Relaxed structures: Ni(111) on SrO(110) (rock salt structure)

The metal film is strained to fit the substrate, and the learned potential PET-MAD placed it. DFT then relaxed the substrate's upper half and the film's two nearest planes, with the rest of the film rigid.

The substrate's slab alone (15 O and 15 Sr atoms), relaxed in r2SCAN+rVV10:
30
Lattice="3.6347 5.1403 0 -7.2695 5.1403 0 0 0 26.5494" pbc="T T F"
Sr -3.636 5.14 5.5
Sr -0.001 5.14 5.5
Sr 3.634 5.14 5.5
O -0.001 2.57 5.587
O -3.635 7.71 5.587
O 0 7.71 5.587
O -5.453 5.14 7.137
O -1.818 5.14 7.137
O 1.816 5.14 7.137
Sr -1.818 2.57 7.178
Sr 1.817 2.57 7.178
Sr -1.818 7.71 7.178
Sr 0 0 9.046
O -3.635 2.57 9.046
O 0 2.57 9.046
Sr -3.635 5.14 9.046
Sr 0 5.14 9.046
O -3.635 7.71 9.046
Sr -1.818 2.571 10.914
Sr 1.817 2.571 10.914
Sr -1.818 7.712 10.914
O -5.453 5.141 10.954
O -1.818 5.142 10.954
O 1.817 5.141 10.954
O -3.635 2.572 12.504
O -0.001 2.572 12.504
O -3.635 7.713 12.504
Sr -0.001 0.003 12.591
Sr -3.636 5.143 12.591
Sr -0.001 5.143 12.591

The strained film alone (44 Ni atoms), relaxed in r2SCAN+rVV10:
44
Lattice="3.6347 5.1403 0 -7.2695 5.1403 0 0 0 26.5494" pbc="T T F"
Ni -2.94 2.244 14.895
Ni -0.627 2.711 14.895
Ni 1.686 3.179 14.895
Ni -4.593 4.113 14.895
Ni -2.28 4.58 14.895
Ni 0.033 5.048 14.895
Ni 2.347 5.515 14.895
Ni -6.245 5.982 14.895
Ni -3.932 6.45 14.895
Ni -1.619 6.917 14.895
Ni -3.271 8.786 14.895
Ni -0.287 1.346 16.889
Ni -1.939 3.215 16.889
Ni 0.374 3.682 16.889
Ni 2.687 4.15 16.889
Ni -5.904 4.617 16.889
Ni -3.591 5.084 16.889
Ni -1.278 5.552 16.889
Ni 1.035 6.019 16.889
Ni -5.243 6.953 16.889
Ni -2.93 7.421 16.889
Ni -0.617 7.888 16.889
Ni -1.599 1.85 18.893
Ni 0.714 2.317 18.893
Ni -3.251 3.719 18.893
Ni -0.938 4.186 18.893
Ni 1.375 4.654 18.893
Ni -7.216 5.121 18.893
Ni -4.903 5.588 18.893
Ni -2.59 6.055 18.893
Ni -0.277 6.523 18.893
Ni -4.242 7.925 18.893
Ni -1.929 8.392 18.893
Ni -2.92 2.317 20.894
Ni -0.607 2.784 20.894
Ni 1.706 3.252 20.894
Ni -4.573 4.186 20.894
Ni -2.26 4.654 20.894
Ni 0.053 5.121 20.894
Ni 2.366 5.588 20.894
Ni -6.225 6.056 20.894
Ni -3.912 6.523 20.894
Ni -1.599 6.99 20.894
Ni -3.251 8.859 20.894
